Relaxed structures from a DFT study of an O vacancy near the interface of amorphous Al2O3 on amorphous InGa3Zn2O8

They can include metastable forms and reference structures, such as a clean host or a free molecule. Learned potentials proposed many of the starting structures, and made any amorphous part.

A periodic cell (Al104Ga60In20O315Zn40, charge +2), relaxed in HSE06:
539
Lattice="11 11 0 -11 11 0 0 0 25.3497" pbc="T T T"
Ga -2.64 3.911 0.227
O -3.145 9.327 0.235
O 7.804 9.37 0.246
O 0.266 9.911 0.264
Ga -2.589 15.019 0.262
O 0.269 20.933 0.276
In 2.515 3.873 0.364
In 2.5 14.917 0.413
Zn 7.135 11.228 0.482
Zn 3.571 11.808 0.496
O -5.383 7.175 0.725
Zn -3.534 11.248 0.693
Zn -7.419 11.678 0.682
O 5.827 7.167 0.761
Ga -1.427 9.07 0.942
Ga -5.511 16.045 0.898
Ga -1.429 20.132 0.896
Ga 3.229 7.303 0.983
Ga 5.535 16.243 0.967
Ga 3.441 18.338 0.981
O -2.129 5.516 1.107
O 3.676 5.498 1.052
O 3.68 16.465 1.094
In -0.112 6.186 1.183
O 1.428 7.746 1.187
O -5.238 14.102 1.174
O 5.791 14.138 1.201
O -2.02 16.54 1.22
O 1.504 18.74 1.179
In -0.006 17.221 1.252
O 3.33 10.162 1.48
O -1.959 2.888 1.6
O -2.046 13.897 1.621
Zn -0.107 13.877 1.636
O 0.348 1.033 1.737
Zn -0.019 2.935 1.683
O -7.717 10.112 1.746
O 0.338 11.988 1.705
O -8.039 13.32 1.674
O 2.992 13.298 1.661
Zn 1.492 9.807 1.842
Zn -9.566 9.727 1.88
O 8.973 10.589 2.125
O -2.035 10.503 2.155
O 6.017 11.246 2.182
O -4.751 11.307 2.215
O 0.786 15.444 2.295
O -1.167 18.863 2.333
O 0.707 4.59 2.382
O -1.114 7.779 2.355
Ga 5.716 7.279 2.606
Ga -4.981 13.06 2.637
Ga 6.018 13.068 2.622
O 3.987 7.923 2.651
O -5.06 16.441 2.716
O -5.04 5.485 2.807
Zn -2.722 6.351 2.797
O -7.081 7.79 2.756
Zn -2.599 17.411 2.921
Ga 4.341 10.244 2.952
Ga -0.737 11.393 3.091
Ga 10.288 11.434 3.124
O -3.757 7.943 3.166
Zn -2.281 3.55 3.336
O 7.214 7.936 3.326
Zn -2.358 14.655 3.339
Ga -5.411 7.267 3.368
In 7.443 9.976 3.397
Ga 2.863 12.998 3.439
Ga -7.166 9.855 3.462
In -3.737 9.96 3.489
Ga -8.154 13.045 3.47
O 0.441 9.884 3.552
O 0.374 20.879 3.579
O 0.9 17.7 3.837
O 7.297 13.274 3.902
O -3.723 13.383 3.934
O 4.662 13.488 3.895
O -6.344 13.554 3.871
Ga -0.262 19.12 3.937
O 1.135 6.902 3.983
Ga -0.233 8.128 3.952
O 3.054 11.215 3.966
Zn 4.786 15.554 3.976
Ga 1.234 15.765 4.04
Ga 1.322 4.918 4.085
O -8.115 11.366 4.137
Zn -6.123 15.655 4.081
O -1.028 1.862 4.3
O -2.34 5.155 4.311
Zn 2.981 7.209 4.253
O 5.543 9.929 4.273
O -1.018 12.785 4.276
Zn 2.773 18.081 4.27
O -5.607 9.643 4.397
O -2.37 16.193 4.406
O 1.76 3.002 4.555
O 1.738 13.807 4.578
O 3.04 16.131 4.59
O 3.143 5.24 4.684
O 8.665 10.655 4.948
O -8.099 8.879 4.992
O -2.411 10.614 4.973
Zn 1.643 10.572 4.97
Zn -9.398 10.357 5.111
O -5.95 7.112 5.178
Ga -2.726 12.455 5.22
Ga 8.273 12.463 5.295
O 4.372 7.726 5.42
O -0.956 8.035 5.609
Ga -5.545 13.421 5.587
Ga 5.462 13.364 5.631
O -1.005 19.001 5.583
O -5.113 15.202 5.694
O 5.9 15.177 5.659
Zn -0.264 2.947 5.825
O 0.538 4.753 5.795
O 0.463 15.627 5.75
Ga 5.276 9.191 5.92
Zn -0.357 13.846 5.889
Ga -6.463 8.765 5.98
O -4.409 12.084 6.099
In -3.209 4.947 6.212
O 6.635 12.101 6.226
In -3.327 15.957 6.351
In 2.483 3.907 6.491
O -2.253 13.758 6.508
In 2.368 14.81 6.493
Zn 4.753 16.794 6.524
Zn -0.318 17.283 6.506
O -2.234 2.817 6.55
Zn -0.258 6.362 6.588
In 8.997 9.466 6.65
O 0.785 10.297 6.555
In -1.984 9.496 6.718
O 3.985 13.398 6.742
O 0.545 21.332 6.672
Zn 4.417 6.484 6.789
O -6.992 13.425 6.753
O 6.897 9.127 6.929
O -6.543 10.373 6.977
O 4.591 10.43 7.085
O -3.982 9.124 7.239
O 0.983 2.516 7.42
O -1.827 5.721 7.448
O 1.354 7.097 7.445
Ga -4.784 10.765 7.367
O 1.194 18.09 7.431
O 0.93 13.421 7.473
O -1.871 16.774 7.466
O 6.138 6.161 7.623
O -4.719 5.924 7.716
Ga 0.868 8.79 7.714
Zn -9.506 11.629 7.716
O 3.405 16.111 7.671
Ga 0.778 19.788 7.741
O 3.554 5.124 7.838
O -6.823 7.981 7.795
Ga 6.428 10.813 7.755
Zn 1.563 11.57 7.812
O 8.503 11.091 8.119
O -2.122 11.201 8.116
O 4.085 8.005 8.382
O -0.872 8.798 8.396
Ga -6.598 12.877 8.456
Ga 4.43 12.992 8.471
In -2.983 13.156 8.47
In 8.069 13.275 8.543
O -0.975 19.92 8.467
Ga -7.201 9.726 8.673
Ga 3.84 9.818 8.741
O -4.911 12.119 8.687
O -3.913 15.01 8.698
Zn 2.717 17.676 8.658
In -4.863 7.8 8.818
O 6.131 12.374 8.801
Ga -5.637 15.793 8.84
Zn 2.666 6.674 8.889
O -9.022 9.463 8.909
O 1.934 9.696 8.862
O -7.895 11.688 8.865
O 3.231 11.745 8.976
In 6.057 7.735 9.074
Ga 5.598 15.838 9.14
Ga 0.404 2.743 9.191
Ga 0.336 13.741 9.236
Zn -2.195 16.1 9.222
O -3.767 4.031 9.288
Zn -2.14 5.166 9.255
O -1.293 3.238 9.543
O 5.754 9.881 9.471
O -1.399 14.223 9.534
O 0.192 0.834 9.569
O -5.571 9.68 9.621
O 4.456 14.401 9.639
Ga 9.548 10.883 9.749
O -6.522 14.255 9.652
Ga -1.416 10.974 9.838
O 0.232 11.915 9.786
O 1.598 3.963 9.882
Ga -1.478 7.939 9.904
O 1.568 14.95 9.871
Ga -1.489 18.904 9.927
O -6.082 6.307 10.03
O -3.2 7.347 9.964
O -3.202 18.305 10.011
O 5.016 6.103 10.127
Zn -9.146 11.017 10.329
O -0.928 17.227 10.342
O -0.9 6.269 10.361
Zn 1.917 11.081 10.41
Zn -4.746 11.225 10.563
Zn 6.367 11.39 10.638
O -2.817 12.034 10.568
O 8.282 12.059 10.555
O 2.077 17.895 10.62
O 2.046 6.897 10.721
Ga 3.077 3.33 10.843
Ga 3.063 14.386 10.844
O -1.172 9.488 10.978
O -1.21 20.466 10.992
In 0.709 16.395 11.223
In 0.692 5.373 11.271
O -8.056 9.793 11.307
O 3.069 9.772 11.258
O -8.604 12.72 11.471
O 2.464 12.768 11.529
In -1.811 2.626 11.71
In -1.846 13.589 11.707
Zn -3.13 6.342 11.751
Zn -3.144 17.314 11.792
Ga 4.472 17.375 11.818
Ga 4.489 6.269 11.876
Ga 2.244 8.291 11.935
Ga 2.194 19.263 11.883
O 0.002 3.546 12.13
O 3.54 4.612 12.099
O -5.693 12.011 12.073
O 5.339 12.058 12.108
O -0.028 14.54 12.088
O -2.826 15.441 12.137
O 3.577 15.678 12.064
O -2.76 4.486 12.169
O -4.888 6.921 12.449
O 6.105 6.951 12.444
Zn -7.34 11.133 12.503
Zn 3.7 11.158 12.509
O -0.691 1.059 12.827
Ga 1.083 1.539 12.813
O -0.701 12.047 12.822
Ga 1.072 12.54 12.793
Ga -1.109 9.123 12.855
Ga -1.126 20.111 12.86
O 3.528 7.452 12.999
O -2.468 7.873 12.961
O 0.67 8.353 13.019
O 3.503 18.483 12.981
O -2.475 18.848 12.992
O 0.635 19.32 12.99
O 0.653 5.663 13.348
O 0.653 16.647 13.311
Ga -4.809 12.839 13.42
O 1.991 11.034 13.467
O -9.014 11.056 13.519
Ga 6.218 12.884 13.459
Ga -4.221 8.256 13.571
Ga 6.775 8.259 13.586
O -2.964 13.095 13.619
O 8.059 13.115 13.623
O -5.005 14.652 13.69
O 6.026 14.691 13.705
Al -3.14 4.115 13.849
O -4.413 10.047 13.801
O 6.591 10.051 13.805
Zn -6.893 15.071 13.823
Al -3.176 15.079 13.838
Zn 4.143 15.135 13.789
Al 0.181 4.071 13.913
Al 0.153 15.061 13.863
O 1.374 13.785 14.044
O 1.411 2.791 14.057
Al 0.733 7.089 14.311
Al 0.723 18.07 14.287
O 9.729 10.028 14.448
O -1.266 10.028 14.453
O -1.451 4.028 14.628
Ga -1.545 11.938 14.59
Ga 9.47 11.948 14.588
O -1.468 15.018 14.6
O -3.472 5.623 14.816
Al -7.234 7.513 14.831
Al 3.776 7.502 14.845
O -3.488 16.602 14.803
O 4.227 5.701 15.022
O 4.229 16.717 15.02
O -5.203 7.624 15.109
O 5.796 7.615 15.117
O -7.587 9.311 15.103
O 3.422 9.313 15.083
Al 2.05 10.474 15.118
O -5.465 12.362 15.138
O 5.55 12.374 15.149
Al -8.95 10.479 15.153
O 2.127 6.825 15.296
Al -4.504 10.845 15.337
Al 6.511 10.853 15.341
O 2.119 17.818 15.271
O -0.643 18.289 15.342
O -0.639 7.296 15.359
O 3.332 14.44 15.515
O 3.332 3.432 15.558
Al -5.097 5.804 15.633
Al -5.103 16.79 15.638
Al -2.204 17.498 15.733
Al 1.527 2.517 15.835
Al -2.198 6.506 15.756
Al 1.517 13.517 15.815
O -0.419 1.919 15.888
O 0.868 4.306 15.865
Al 2.566 5.144 15.873
O -2.913 11.385 15.919
O 8.102 11.39 15.924
O -0.429 12.911 15.886
O 0.855 15.302 15.862
Al 2.561 16.141 15.854
Al -1.011 20.002 15.949
Al -1.01 9.006 15.963
O 0.736 9.651 16.018
O 2.339 11.954 16.025
O 0.72 20.662 16.038
O -2.699 8.229 16.095
O -8.659 11.957 16.062
O -2.698 19.22 16.097
Al -6.159 13.697 16.195
Al 4.836 13.719 16.182
Al -1.142 3.569 16.4
Al -1.143 14.571 16.381
O -5.221 9.808 16.541
O 5.789 9.808 16.534
O -5.134 15.13 16.496
O 5.865 15.144 16.497
Al -4.365 8.22 16.747
Al -6.886 9.359 16.747
Al 4.121 9.368 16.727
Al 6.634 8.216 16.752
O -1.948 16.193 16.94
O -2.834 2.891 16.977
O -1.939 5.197 16.956
O -6.896 7.645 17.011
O 4.106 7.655 17.009
O -2.833 13.887 16.97
O -4.244 6.382 17.186
O -4.255 17.376 17.19
Al -3.614 4.444 17.372
Al -3.616 15.436 17.369
Al -2.95 12.225 17.478
Al 8.06 12.228 17.486
O 2.657 5.314 17.617
O 2.974 10.206 17.641
O 2.648 16.305 17.599
Al 1.225 9.63 17.745
O -8.036 10.202 17.656
O -6.601 12.951 17.686
O 4.399 12.957 17.666
O 1.64 13.574 17.75
O 1.644 2.585 17.775
Al 1.214 20.635 17.768
Al -8.225 12.032 17.92
Al 2.778 12.034 17.895
O -0.724 9.128 18.067
Al 2.934 17.977 18.138
O -0.719 20.137 18.103
O -0.571 3.491 18.202
Al 2.946 6.986 18.151
O 1.49 7.974 18.244
O -0.572 14.489 18.185
O 1.483 18.968 18.228
O -4.372 11.636 18.338
O 6.632 11.632 18.338
Al 1.271 15.344 18.327
Al 1.293 4.347 18.359
Al 0.03 1.824 18.533
O -4.067 8.544 18.473
O 6.927 8.541 18.478
O -1.541 11.825 18.465
O 9.465 11.843 18.487
Al 0.021 12.811 18.494
O 0.228 5.743 18.617
O -10.006 11.229 18.578
O 0.996 11.218 18.552
O 0.216 16.748 18.599
Al -3.653 6.845 18.937
Al -1.441 16.08 18.941
Al -3.654 17.844 18.939
Al -0.157 18.457 18.946
Al -1.437 5.08 18.952
Al -0.151 7.451 18.955
O -3.394 4.803 19.094
O -1.905 6.886 19.084
O -3.405 15.798 19.092
O -1.91 17.882 19.076
Al -5.773 12.566 19.227
Al 5.232 12.569 19.21
Al -1.458 10.252 19.309
Al 9.569 10.275 19.337
Al -4.535 10.076 19.376
Al 6.48 10.08 19.383
O -6.188 9.368 19.642
O 4.825 9.373 19.656
O -7.518 11.945 19.682
O 3.495 11.946 19.656
O 3.577 6.807 19.771
O 3.55 17.799 19.762
O 2.01 4.251 20.077
O -4.948 6.453 20.092
O 6.084 6.47 20.138
O 6.053 13.934 20.118
O 1.96 15.253 20.056
O 0.59 1.92 20.244
O -2.945 10.088 20.207
O 8.07 10.087 20.209
O 0.561 12.899 20.209
O -4.954 13.93 20.153
Al 1.067 11.15 20.433
Al -9.904 11.171 20.465
Al -4.741 15.717 20.535
Al 6.233 15.717 20.517
Al -6.01 7.84 20.619
Al 5.013 7.859 20.642
O -8.81 9.745 20.588
O 2.196 9.744 20.584
Al 3.857 10.484 20.645
O -5.187 11.476 20.625
O 5.825 11.489 20.635
O -1.127 4.717 20.68
O 0.274 7.508 20.679
O -0.468 10.306 20.729
Al -7.138 10.471 20.667
O -1.137 15.716 20.666
O 0.272 18.52 20.669
Al 3.049 5.513 20.824
Al 3.026 16.497 20.803
O -0.458 21.359 20.77
Al 1.424 3.04 21.25
Al 1.368 14.037 21.216
O 4.481 4.647 21.441
O 4.449 15.605 21.387
Al 0.137 5.834 21.523
Al 1.815 8.152 21.52
Al -4.33 12.824 21.48
Al 6.67 12.86 21.463
Al 0.132 16.842 21.494
Al 1.813 19.155 21.522
O -4.675 8.598 21.6
O 6.326 8.66 21.642
O 1.892 6.261 21.917
O -7.327 8.187 21.875
O 3.685 8.177 21.891
Al -3.306 9.565 21.861
Al 7.728 9.6 21.874
O 1.879 17.245 21.905
O -3.734 4.882 22.031
O -2.654 13.339 21.995
O 8.341 13.364 21.969
O -3.709 15.87 22.045
Al -2.045 4.226 22.138
Al -2.015 15.199 22.148
O 1.067 11.41 22.222
O 2.756 13.458 22.214
O -9.881 11.423 22.263
O -8.203 13.463 22.276
O 0.521 3.993 22.389
O 0.456 14.95 22.38
Al -0.296 10.173 22.544
O -6.998 10.919 22.472
O 3.983 10.94 22.454
Al 4.199 14.386 22.646
Al -0.265 21.211 22.581
O -1.82 9.048 22.688
Al -6.754 14.396 22.67
O -1.792 20.088 22.711
O -1.114 6.027 22.781
O -3.808 11.075 22.836
O 5.704 13.471 22.828
O -1.079 17.046 22.765
O 7.225 11.103 22.863
O -5.279 13.44 22.854
O 0.895 8.844 23.019
Al -8.414 11.826 23.041
Al 2.536 11.835 22.97
O 0.904 19.843 23.034
Al -4.369 5.754 23.44
O -5.94 6.374 23.449
Al 5.474 10.786 23.419
Al -1.693 7.472 23.524
Al -6.72 7.899 23.473
Al 4.267 7.924 23.498
Al -5.537 10.767 23.495
Al -2.493 12.314 23.46
Al 8.548 12.399 23.468
Al -4.305 16.759 23.452
Al -1.612 18.497 23.51
O 5.154 6.46 23.574
O -0.972 11.464 23.843
O -1.679 3.762 23.937
O 10.051 11.516 23.863
O -3.356 7.093 24.016
O -1.69 14.827 23.97
O -3.282 18.115 23.974
Al 0.083 3.998 24.051
O -5.542 9.119 24.136
Al 0.078 15.002 24.058
O 5.434 9.16 24.153
O 4.075 14.416 24.417
O -6.842 14.509 24.435
O 2.914 8.008 24.631
O 2.112 11.59 24.62
O 2.958 19.032 24.636
O -8.849 11.579 24.694
Al 5.791 13.637 24.733
O -4.341 4.553 24.825
Al 1.077 8.422 24.758
Al -5.202 13.51 24.751
Al 1.13 19.417 24.778
Al 6.681 8.171 24.946
O -5.839 11.813 24.886
O 5.275 11.829 24.863
O -3.419 12.837 24.87
O 7.585 12.938 24.866
O -4.265 15.583 24.85
O 0.965 5.177 25.01
O -0.688 7.721 24.974
O 0.961 16.178 25.006
O -0.664 18.746 24.991
O 0.594 2.641 25.073
Al -4.354 8.165 25.051
O 0.537 13.616 25.061
Al 0.44 0.789 25.218
Al 0.407 11.769 25.17
